Relaxed structures: amorphous Sb16As14Ge6S64

A learned potential made each cell by melting and quenching, and DFT then relaxed it at 0 K.

A cell of the glass, with its volume free (14 As, 6 Ge, 64 S and 16 Sb atoms), relaxed in r2SCAN+rVV10:
100
Lattice="13.8665 0 0 0 13.8665 0 0 0 13.8665" pbc="T T T"
S 11.509 2.559 0.494
Sb 8.96 12.873 0.626
As 5.562 10.951 0.718
S 2.503 13.208 0.902
As 4.133 0.869 0.971
Sb 9.492 8.821 1.214
Sb 1.548 5.307 1.26
S 6.257 6.677 1.272
Ge 12.27 4.42 1.394
Sb 0.861 1.219 1.47
S 8.231 2.996 1.865
S 1.073 7.543 2.225
Sb 5.538 4.502 2.295
S 11.733 8.94 2.294
Sb 12.172 11.314 2.416
S 2.986 2.181 2.512
S 10.764 5.682 2.533
S 6.969 10.46 2.492
S 5.505 13.824 2.549
S 0.731 10.889 2.688
S 0.108 3.923 2.788
S 8.305 11.981 2.835
S 10.562 0.525 3.05
Ge 9.1 4.406 3.284
Sb 3.24 7.821 3.327
S 3.45 5.39 3.489
S 7.614 5.976 4.048
Sb 8.256 1.306 4.053
S 3.367 11.513 4.132
Sb 4.48 0.803 4.614
S 0.885 13.832 4.567
As 1.197 11.487 4.786
S 12.013 11.612 4.92
S 9.534 3.194 5.11
Ge 10.924 13.564 5.064
S 5.743 2.658 5.232
As 0.104 7.993 5.557
S 2.367 7.975 5.646
S 2.241 0.653 5.852
S 13.296 5.838 5.961
As 7.392 4.944 6.093
Ge 4.416 11.409 6.111
S 5.711 13.192 6.148
S 9.008 13.367 6.056
S 12.055 1.29 6.266
S 5.598 9.538 6.299
S 10.716 8.597 6.586
S 5.835 6.426 6.917
S 9.269 5.765 7.084
S 2.934 3.968 7.184
As 8.714 7.944 7.464
Sb 0.603 3.48 7.794
S 0.083 8.613 7.77
As 10.47 1.272 7.924
Sb 11.377 10.569 7.909
S 3.102 11.259 7.888
Sb 12.545 6.555 8.223
Sb 4.099 8.985 8.17
Sb 13.828 13.605 8.318
S 5.762 5.305 8.652
S 6.784 1.576 8.848
S 9.048 10.914 8.757
S 11.267 3.246 8.918
Sb 4.298 1.586 9.025
As 3.507 5.169 9.034
S 11.541 13.64 9.268
S 0.97 1.642 9.541
S 0.357 5.188 9.526
S 9.272 7.523 9.608
S 5.903 9.479 9.85
S 0.444 11.875 9.988
As 9.37 3.596 10.123
S 3.868 3.527 10.528
S 11.642 10.006 10.49
As 6.845 0.168 10.609
As 9.238 9.548 10.562
S 0.804 8.561 10.903
S 4.618 0.182 11.038
S 12.709 8.22 11.079
S 9.497 1.626 11.336
S 10.564 4.949 11.506
S 7.267 5.898 11.695
Ge 4.901 9.028 11.768
S 3.246 10.547 11.893
As 0.777 12.904 11.996
S 3.95 7.027 12.102
S 7.645 1.679 12.206
Sb 12.967 2.461 12.311
S 12.693 13.839 12.697
S 10.093 7.619 13.002
As 1.594 9.409 12.961
As 9.054 5.597 13.095
Ge 5.598 5.875 13.17
S 6.545 9.381 13.233
S 0.117 11.07 13.23
S 1.364 2.509 13.297
S 9.946 10.818 13.648
S 6.558 12.754 13.728
S 4.694 3.982 13.799
S 13.246 5.714 13.777

A cell of the glass, with its volume free (14 As, 6 Ge, 64 S and 16 Sb atoms), relaxed in r2SCAN+rVV10:
100
Lattice="13.8897 0 0 0 13.8897 0 0 0 13.8897" pbc="T T T"
S 4.391 6.95 0.013
S 3.4 3.225 0.139
S 11.812 10.646 0.279
S 13.618 9.804 0.623
As 12.668 0.225 0.766
Sb 6.524 6.075 0.867
S 10.528 9.195 0.867
As 1.221 6.596 1.212
S 0.852 13.403 1.303
Ge 7.301 13.335 1.422
S 12.92 6.437 1.69
S 9.437 12.721 1.665
Sb 9.811 2.034 1.988
As 2.745 4.219 2.002
S 6.025 11.61 2.033
S 6.937 8.248 2.064
S 2.876 10.903 2.057
S 9.667 4.456 2.312
S 12.224 1.816 2.389
As 4.146 12.793 2.472
S 6.589 1.247 2.603
S 1.664 2.395 2.796
Sb 12.469 8.744 2.751
As 0.948 11.697 2.842
S 4.701 4.06 3.088
Sb 9.338 10.765 3.214
S 10.441 7.368 3.776
S 11.699 10.909 3.776
Sb 11.463 5.055 3.899
Ge 6.241 7.882 4.12
S 4.078 7.434 4.203
S 0.248 8.665 4.549
S 1.897 13.062 4.568
S 9.558 1.61 4.745
S 3.852 12.523 4.721
S 1.653 5.297 4.839
Ge 1.349 3.089 4.913
S 7.386 6.112 4.93
Sb 7.175 0.76 4.954
S 6.676 9.834 5.126
Sb 4.107 5.154 5.229
As 10.793 13.586 5.2
S 9.072 12.121 5.327
S 13.159 2.607 5.525
S 6.628 3.027 5.719
As 9.275 6.937 5.866
S 3.012 2.121 6.054
S 10.249 4.972 6.115
Sb 12.592 9.186 6.457
S 3.198 9.623 6.754
Ge 5.432 9.769 6.978
S 13.324 11.45 7.177
S 10.792 0.182 7.424
Sb 3.378 7.333 7.761
S 0.342 7.878 7.817
As 13.167 2.828 7.875
S 5.773 11.759 7.868
Sb 6.333 2.303 8.074
S 5.821 7.886 8.075
S 0.934 4.343 8.211
S 10.003 10.441 8.316
Ge 11.472 12.111 8.314
S 0.496 1.011 8.365
Sb 2.517 2.483 8.534
S 4.575 3.921 8.677
Sb 3.4 11.897 8.68
S 8.259 3.614 8.856
S 11.353 6.69 9.035
S 4.06 0.438 9.405
As 1.143 9.356 9.414
S 2.657 7.731 10.055
S 8.614 8.104 10.129
S 8.002 0.457 10.236
As 9.417 2.233 10.222
S 11.626 12.546 10.468
S 6.103 5.923 10.582
As 9.871 6.217 10.69
S 4.23 10.909 10.74
Sb 13.128 6.506 10.779
Sb 10.412 10.268 10.779
S 12.478 3.824 10.939
S 1.112 12.834 10.889
S 2.134 2.63 11.039
S 13.608 9.215 11.046
Ge 2.679 0.511 11.23
As 6.832 7.924 11.554
S 8.22 11.206 11.616
S 6.139 4.467 12.015
As 8.899 13.282 12.074
S 9.004 3.238 12.305
Sb 3.696 5.119 12.365
S 11.269 6.895 12.352
Sb 2.497 11.477 12.426
S 3.619 13.631 13.049
S 13.68 1.488 13.074
As 12.511 3.479 13.084
S 1.045 5.753 13.146
S 7.065 0.188 13.249
S 10.504 2.171 13.165
S 8.125 7.075 13.158

A cell of the glass, with its volume free (14 As, 6 Ge, 64 S and 16 Sb atoms), relaxed in r2SCAN+rVV10:
100
Lattice="13.9341 0 0 0 13.9341 0 0 0 13.9341" pbc="T T T"
S 12.933 12.446 0.067
S 8.413 6.122 0.415
Sb 7.316 2.591 0.46
As 10.606 6.639 0.474
S 0.9 1.608 0.563
S 5.067 1.665 0.568
Sb 6.806 9.401 0.671
As 0.097 7.172 1.041
S 8.425 11.238 1.176
Sb 10.476 0.143 1.34
S 11.223 2.48 1.27
S 2.195 12.13 1.437
S 0.292 5.008 1.677
S 1.949 8.175 1.914
As 0.013 11.576 1.871
S 5.437 5.104 2.028
S 8.092 0.646 2.155
Sb 3.8 3.272 2.327
Ge 9.037 10.451 3.154
Sb 2.082 13.839 3.282
Ge 11.814 2.665 3.414
S 13.656 13.22 3.448
S 8.614 8.317 3.467
Sb 5.684 11.999 3.5
As 4.411 6.412 3.615
S 12.971 8.072 3.647
S 5.128 9.612 3.558
S 11.121 11.089 3.637
As 0.992 9.263 3.678
S 5.195 1.937 3.912
S 0.067 2.684 3.914
As 13.782 4.971 3.952
S 11.479 4.767 4.06
S 3.043 4.859 4.421
S 10.985 0.882 4.453
Sb 8.497 1.092 4.583
S 7.791 11.542 4.71
S 8.371 3.512 4.757
As 11.709 9.344 5.022
S 2.714 12.166 5.034
Sb 6.769 8.763 5.284
S 5.949 6.475 5.375
S 2.019 8.202 5.405
S 4.593 12.761 5.575
Sb 4.765 3.11 6.029
S 13.329 10.59 6.015
S 2.773 1.677 6.28
S 8.929 8.592 6.614
S 13.921 4.188 7.006
As 0.78 9.125 7.085
S 6.424 1.538 7.223
Sb 8.115 3.298 7.22
S 5.56 9.894 7.208
S 13.12 7.533 7.486
S 8.486 12.44 7.49
S 10.078 1.854 7.616
S 13.682 0.624 7.699
Sb 1.392 2.45 8.139
S 2.678 6.633 8.172
Ge 0.538 5.947 8.262
Ge 7.291 10.72 8.311
S 8.579 8.869 8.581
S 10.36 5.55 8.654
S 6.843 5.704 8.761
Sb 11.1 3.257 9.348
S 4.113 3.893 9.534
S 13.852 11.272 9.51
Ge 0.295 13.474 9.56
As 8.615 13.068 9.676
S 5.72 7.006 9.844
As 2.157 10.928 9.758
S 2.532 13.199 9.783
S 10.456 11.688 9.872
As 8.712 5.481 10.193
As 3.517 5.854 10.215
S 0.06 5.124 10.296
S 6.843 11.707 10.255
S 8.978 3.32 10.659
S 12.819 8.709 11.003
S 13.161 0.455 11.278
S 2.067 1.776 11.374
Ge 13.209 6.685 11.729
As 10.597 8.885 11.657
S 10.586 11.159 11.84
Sb 4.414 2.652 11.861
Sb 4.595 9.658 11.883
S 2.19 10.34 11.96
S 6.43 4.245 12.174
S 7.622 8.995 12.213
Sb 6.799 6.677 12.439
S 11.368 5.619 12.474
S 9.81 0.524 12.839
S 7.771 0.683 12.855
As 1.094 3.19 12.862
S 1.1 6.753 13.004
Sb 0.998 13.586 12.958
S 3.106 4.279 13.132
S 4.639 7.527 13.3
S 5.202 11.075 13.763
S 10.899 8.812 13.914

A cell of the glass, with its volume free (14 As, 6 Ge, 64 S and 16 Sb atoms), relaxed in r2SCAN+rVV10:
100
Lattice="13.9463 0 0 0 13.9463 0 0 0 13.9463" pbc="T T T"
S 8.987 11.964 0.398
S 4.477 12.24 0.403
S 6.242 6.598 0.735
S 10.124 6.219 0.799
Sb 5.617 8.991 1.127
S 12.268 11.989 1.248
S 1.622 10.055 1.314
Sb 11.101 4.035 1.394
S 13.01 8.244 1.385
S 11.921 1.687 1.628
Ge 2.678 11.958 1.719
S 8.712 3.411 1.95
S 1.526 5.739 2.106
S 1.474 13.766 2.131
S 4.796 3.645 2.305
Ge 5.018 5.832 2.426
S 3.045 6.964 2.628
S 7.5 9.532 2.634
Sb 8.612 0.462 2.709
S 1.026 2.716 3.156
S 6.221 0.731 3.496
Sb 8.161 7.321 3.476
S 11.895 4.429 3.626
As 12.67 2.284 3.671
S 3.684 11.804 3.711
S 1.264 4.581 3.84
As 2.878 0.046 3.946
S 10.948 9.496 4.046
S 8.91 12.302 4.047
Sb 12.919 10.986 4.07
Sb 6.195 3.018 4.366
S 5.96 6.485 4.358
S 9.71 1.549 4.63
As 1.065 8.201 5.052
S 12.219 13.036 5.206
S 4.015 2.784 5.553
As 9.961 13.423 5.649
S 1.425 13.709 5.663
S 8.481 7.933 5.854
As 3.309 5.927 6.07
S 0.226 10.017 6.069
As 10.561 8.766 6.166
S 2.973 8.166 6.255
S 6.235 10.948 6.27
S 13.733 6.715 6.402
Sb 6.562 13.358 6.774
As 0.555 3.341 6.888
S 10.019 4.829 7.02
Sb 2.797 12.128 6.966
S 7.311 2.531 7.288
As 7.756 4.735 7.314
S 9.923 10.682 7.318
S 1.193 5.62 7.354
As 10.887 2.813 7.501
S 4.506 5.537 7.9
Ge 7.734 10.679 7.883
S 4.414 13.799 7.943
Sb 4.435 2.858 7.954
S 12.804 3.757 8.332
S 1.913 2.506 8.39
As 13.208 11.973 8.399
S 12.461 0.174 8.528
S 7.705 12.677 8.886
S 1.455 12.227 9.01
S 10.451 7.822 9.1
S 7.014 8.968 9.102
S 7.665 5.015 9.58
S 2.488 8.207 9.579
S 10.413 2.518 9.727
Sb 8.016 2.682 10.31
Ge 8.843 8.704 10.351
S 12.545 11.435 10.468
Sb 11.271 13.589 10.608
Sb 10.522 6.072 10.84
Sb 3.785 6.544 10.827
S 4.032 10.756 10.968
S 1.833 5.02 11.066
S 4.385 0.325 11.447
Sb 0.985 0.899 11.379
S 9.364 10.589 11.408
As 2.249 9.418 11.473
S 8.54 7.146 11.903
S 12.169 7.66 11.915
S 12.629 0.975 12.184
S 4.672 3.565 12.304
Ge 3.524 12.431 12.301
S 9.201 3.505 12.423
S 1.351 12.734 12.694
S 3.208 7.91 12.872
As 2.587 4.26 13.033
S 6.695 9.833 13.05
S 1.516 2.306 13.387
As 8.907 9.799 13.497
S 7.064 1.267 13.595
Sb 4.57 1.477 13.65
S 10.827 12.624 13.826
As 7.48 3.459 13.917
S 12.97 4.689 13.873
Ge 12.135 6.78 13.913
Sb 13.491 10.204 13.887

A cell of the glass, with its volume free (14 As, 6 Ge, 64 S and 16 Sb atoms), relaxed in r2SCAN+rVV10:
100
Lattice="13.9127 0 0 0 13.9127 0 0 0 13.9127" pbc="T T T"
S 12.478 1.784 0.818
S 5.38 13.378 0.843
S 11.697 7.657 1.144
Ge 13.73 8.671 1.246
S 13.752 10.868 1.345
S 1.68 13.701 1.422
S 7.179 9.463 1.611
Sb 0.811 2.182 1.698
S 9.996 10.896 1.732
As 6.154 6.333 1.849
S 5.368 8.491 1.825
S 9.536 0.648 1.888
S 3.915 2.445 2.111
S 0.324 4.903 2.307
S 7.306 3.485 2.38
Sb 11.846 13.861 2.387
Sb 3.782 13.893 2.669
Sb 8.545 12.503 2.873
S 3.205 10.816 2.998
S 4.377 5.714 3.116
S 0.65 8.127 3.244
As 8.824 4.869 3.408
S 7.655 6.79 3.498
Sb 5.262 3.527 3.827
Sb 0.863 10.577 3.767
Sb 11.251 10.42 3.895
S 12.696 1.581 4.149
As 0.399 4.331 4.41
As 3.853 9.21 4.493
S 10.277 12.61 4.662
S 7.119 0.835 4.905
S 9.569 9.033 5.014
S 6.037 9.758 5.039
Sb 9.291 2.022 5.124
S 12.375 5.33 5.109
S 1.398 13.554 5.356
S 1.634 6.113 5.484
S 8.459 4.324 5.59
S 2.384 9.807 6.107
S 4.673 12.878 6.137
Sb 13.085 0.266 6.231
As 13.49 6.975 6.216
S 3.653 3.625 6.409
S 12.209 10.597 6.579
Ge 5.927 11.138 6.766
Sb 5.35 5.4 7.057
As 10.276 9.69 7.093
As 7.2 0.417 7.179
S 7.869 12.113 7.276
Sb 2.527 12.467 7.261
S 13.691 2.398 7.37
S 9.301 1.272 7.462
Sb 1.937 4.883 7.794
S 11.099 7.636 7.805
S 7.698 7.476 7.967
S 2.825 0.938 8.345
S 13.772 6.078 8.302
S 5.07 10.054 8.544
S 3.652 6.37 8.608
S 6.521 4.001 8.726
Sb 0.285 9.786 8.843
S 0.246 12.327 9.085
As 0.851 1.576 9.235
S 10.035 4.897 9.186
As 9.615 7.103 9.413
Ge 6.771 8.9 9.407
As 4.706 2.998 9.563
S 1.519 3.611 9.933
S 10.516 13.117 10.043
As 4.464 13.287 10.129
S 5.846 1.204 10.322
S 2.16 9.35 10.369
S 12.292 9.927 10.446
S 8.46 10.009 10.421
Ge 12.426 12.139 10.512
S 8.684 2.203 10.946
S 12.191 2.286 11.193
S 5.937 7.895 11.233
Sb 10.46 3.92 11.425
S 12.034 7.236 11.526
S 5.944 12.175 11.504
S 2.937 13.594 11.786
Sb 10.867 0.441 12.175
As 4.556 3.452 12.168
Ge 7.676 8.909 12.218
S 12.295 5.406 12.257
S 6.537 4.443 12.475
Sb 1.339 10.357 12.464
S 12.978 13.04 12.45
S 3.472 5.408 12.564
As 7.728 2.56 12.98
Ge 4.357 12.373 13.047
S 8.996 7.341 13.128
As 10.921 8.561 13.147
S 1.564 2.822 13.235
S 1.672 4.804 13.369
S 1.036 8.073 13.406
S 3.521 10.414 13.581
S 9.492 3.768 13.703
S 7.105 10.456 13.747

A cell of the glass, with its volume free (14 As, 6 Ge, 64 S and 16 Sb atoms), relaxed in r2SCAN+rVV10:
100
Lattice="13.9164 0 0 0 13.9164 0 0 0 13.9164" pbc="T T T"
S 10.987 4.699 0.081
Ge 8.955 11.073 0.143
S 1.571 10.322 0.243
As 3.986 6.219 0.339
S 7.23 9.642 0.302
S 12.6 2.02 0.36
As 7.124 1.902 0.508
S 13.841 0.453 0.58
Sb 8.611 5.364 0.599
S 12.385 8.293 0.621
As 3.698 1.973 1.161
As 1.255 4.546 1.316
S 2.015 6.753 1.319
Sb 12.488 10.473 1.823
S 7.845 3.51 1.99
S 5.528 6.717 2.047
S 10.062 10.924 2.091
S 3.188 3.869 2.295
Sb 11.657 5.557 2.292
S 4.222 9.812 2.339
Ge 6.442 10.143 2.362
S 9.469 6.634 2.516
S 6.796 12.305 2.749
S 5.173 1.443 2.791
Sb 4.441 12.981 2.855
Sb 10.151 1.482 2.952
S 11.438 3.481 3.646
S 4.63 6.433 3.819
S 1.284 11.71 3.826
S 7.14 8.853 4.015
S 12.175 9.553 4.075
S 12.006 0.142 4.156
S 1.616 1.362 4.206
S 1.559 8.13 4.253
Sb 3.96 8.771 4.586
S 8.571 1.397 4.796
Sb 0.355 9.939 5.308
S 4.385 12.941 5.295
S 1.88 4.82 5.522
Sb 8.84 9.946 5.51
S 8.264 5.049 5.551
As 10.974 12.769 5.639
Sb 1.976 13.276 5.63
Ge 1.364 2.718 5.943
Sb 9.696 3.117 6.219
S 5.089 3.446 6.24
S 7.614 11.897 6.322
S 13.017 12.136 6.567
S 13.186 2.948 6.682
Sb 13.61 5.38 6.665
S 12.83 8.704 7.033
Ge 6.945 4.314 7.17
S 2.026 10.579 7.15
S 7.713 8.711 7.319
As 6.187 10.376 7.268
S 10.608 0.319 7.373
S 3.395 7.642 7.735
S 2.271 1.762 7.782
Ge 4.471 2.135 7.912
S 5.674 0.256 8.106
S 8.178 2.794 8.187
As 12.687 10.592 8.283
S 11.111 5.724 8.464
S 10.421 10.7 8.454
S 6.282 5.923 8.56
As 2.88 5.646 8.736
As 1.842 8.971 8.75
S 0.615 5.688 8.924
Ge 10.485 12.848 9.123
As 4.075 11.791 9.258
As 12.937 1.223 9.508
S 6.206 10.972 9.455
S 4.765 2.77 10.029
S 12.39 13.018 10.289
S 8.736 13.435 10.3
As 5.713 0.705 10.353
Sb 7.865 5.533 10.4
S 11.442 5.697 10.402
S 2.981 10.118 10.38
S 11.323 2.421 10.477
S 8.376 7.952 10.515
S 2.848 6.428 10.876
S 11.927 7.627 10.961
S 3.971 13.22 11
S 0.677 1.573 11.077
As 4.89 7.405 11.179
S 13.459 10.188 11.561
S 6.011 5.604 12.018
Sb 13.345 3.32 12.156
S 10.074 10.472 12.239
Sb 9.868 0.459 12.305
Sb 9.897 8.038 12.44
S 8.354 2.46 12.541
As 0.865 11.698 12.527
Sb 0.463 8.375 13.045
S 1.778 3.785 13.217
S 4.223 8.213 13.182
S 5.212 2.713 13.512
S 12.938 12.767 13.624
S 8.205 13.121 13.758
